Relaxed crystal structures

Ru3BiSb5 (Pmn21), relaxed in r2SCAN+rVV10:
{"group": "Pmn2_1", "cell": {"a": 9.651, "b": 6.002, "c": 6.734}, "sites": [["Ru", "2a", 0, 0.7442, 0.995], ["Ru", "4b", 0.3302, 0.7462, 0.0033], ["Bi", "2a", 0, 0.9271, 0.3596], ["Sb", "4b", 0.3342, 0.9346, 0.3599], ["Sb", "2a", 0, 0.5592, 0.6464], ["Sb", "4b", 0.3337, 0.5698, 0.6426]]}

Ru3BiSb5 (P21), relaxed in r2SCAN+rVV10:
{"group": "P2_1", "cell": {"a": 8.801, "b": 6.734, "c": 6.81, "beta": 104.82}, "sites": [["Ru", "2a", 0.8268, 0.997, 0.0883], ["Ru", "2a", 0.1668, 0.0026, 0.4209], ["Ru", "2a", 0.5018, -0.0005, 0.7497], ["Bi", "2a", 0.8927, 0.3591, 0.9654], ["Sb", "2a", 0.2279, 0.3595, 0.2942], ["Sb", "2a", 0.5616, 0.3583, 0.6263], ["Sb", "2a", 0.7685, 0.6469, 0.2098], ["Sb", "2a", 0.1059, 0.642, 0.5367], ["Sb", "2a", 0.4418, 0.6401, 0.8707]]}

Ir2BiSb5 (C2/m), relaxed in r2SCAN+rVV10:
{"group": "I2/m", "cell": {"a": 9.328, "b": 9.441, "c": 9.309, "beta": 90.08}, "sites": [["Ir", "4f", 0.25, 0.25, 0.75], ["Ir", "4e", 0.25, 0.25, 0.25], ["Bi", "4i", 0.1506, 0, 0.3413], ["Sb", "4i", 0.8402, 0, 0.3344], ["Sb", "8j", 0.0005, 0.34, 0.1538], ["Sb", "8j", 0.3394, 0.1526, 0.0003]]}

IrBiSb (P21/c), relaxed in r2SCAN+rVV10:
{"group": "P2_1/c", "cell": {"a": 6.775, "b": 6.694, "c": 6.85, "beta": 115.13}, "sites": [["Ir", "4e", 0.2817, 0.0072, 0.2929], ["Sb", "4e", 0.3473, 0.3609, 0.1732], ["Bi", "4e", 0.1492, 0.6366, 0.374]]}

Ru3BiSb5 (Pc), relaxed in r2SCAN+rVV10:
{"group": "Pc", "cell": {"a": 8.8, "b": 6.735, "c": 6.81, "beta": 104.82}, "sites": [["Ru", "2a", 0.828, 0.7414, 0.084], ["Ru", "2a", 0.1678, 0.7473, 0.4167], ["Ru", "2a", 0.4965, 0.7504, 0.7524], ["Bi", "2a", 0.8901, 0.1077, 0.9678], ["Sb", "2a", 0.2258, 0.1079, 0.2961], ["Sb", "2a", 0.5564, 0.1104, 0.6296], ["Sb", "2a", 0.7665, 0.3951, 0.2115], ["Sb", "2a", 0.1033, 0.3912, 0.5394], ["Sb", "2a", 0.4365, 0.3921, 0.8739]]}

Rh2BiSb (P21/m), relaxed in r2SCAN+D4:
{"group": "P2_1/m", "cell": {"a": 6.06, "b": 3.935, "c": 6.505, "beta": 90.14}, "sites": [["Rh", "2e", 0.0002, 0.25, 0.2125], ["Rh", "2e", 0.5107, 0.25, 0.3175], ["Sb", "2e", 0.2007, 0.25, 0.5885], ["Bi", "2e", 0.7001, 0.25, 0.9061]]}

Rh2BiSb (P21/m), relaxed in r2SCAN+rVV10:
{"group": "P2_1/m", "cell": {"a": 6.061, "b": 3.934, "c": 6.497, "beta": 90.12}, "sites": [["Rh", "2e", 0.0004, 0.25, 0.2118], ["Rh", "2e", 0.5108, 0.25, 0.3177], ["Sb", "2e", 0.2004, 0.25, 0.5887], ["Bi", "2e", 0.6998, 0.25, 0.9058]]}

Rh2BiSb (P21/m), relaxed in r2SCAN+D4:
{"group": "P2_1/m", "cell": {"a": 5.645, "b": 4.025, "c": 6.988, "beta": 90.32}, "sites": [["Rh", "2e", -0.0001, 0.25, 0.2536], ["Rh", "2e", 0.506, 0.25, 0.2802], ["Sb", "2e", 0.233, 0.25, 0.5836], ["Bi", "2e", 0.7352, 0.25, 0.916]]}

Rh2BiSb (P21/m), relaxed in r2SCAN+rVV10:
{"group": "P2_1/m", "cell": {"a": 5.644, "b": 4.024, "c": 6.982, "beta": 90.33}, "sites": [["Rh", "2e", 0.0001, 0.25, 0.2526], ["Rh", "2e", 0.5062, 0.25, 0.281], ["Sb", "2e", 0.232, 0.25, 0.5837], ["Bi", "2e", 0.7343, 0.25, 0.9159]]}

Rh2BiSb (Pmn21), relaxed in r2SCAN+rVV10:
{"group": "Pmn2_1", "cell": {"a": 3.895, "b": 6.187, "c": 6.412}, "sites": [["Rh", "2a", 0, 0.7735, 0.205], ["Rh", "2a", 0, 0.2411, 0.318], ["Sb", "2a", 0, 0.946, 0.6026], ["Bi", "2a", 0, 0.4525, 0.9193]]}

Rh2BiSb (Amm2), relaxed in r2SCAN+rVV10:
{"group": "Amm2", "cell": {"a": 4.069, "b": 3.541, "c": 10.522}, "sites": [["Rh", "2a", 0, 0, 0.408], ["Rh", "2b", 0.5, 0, 0.5887], ["Bi", "2a", 0, 0, 0.1454], ["Sb", "2b", 0.5, 0, 0.8571]]}
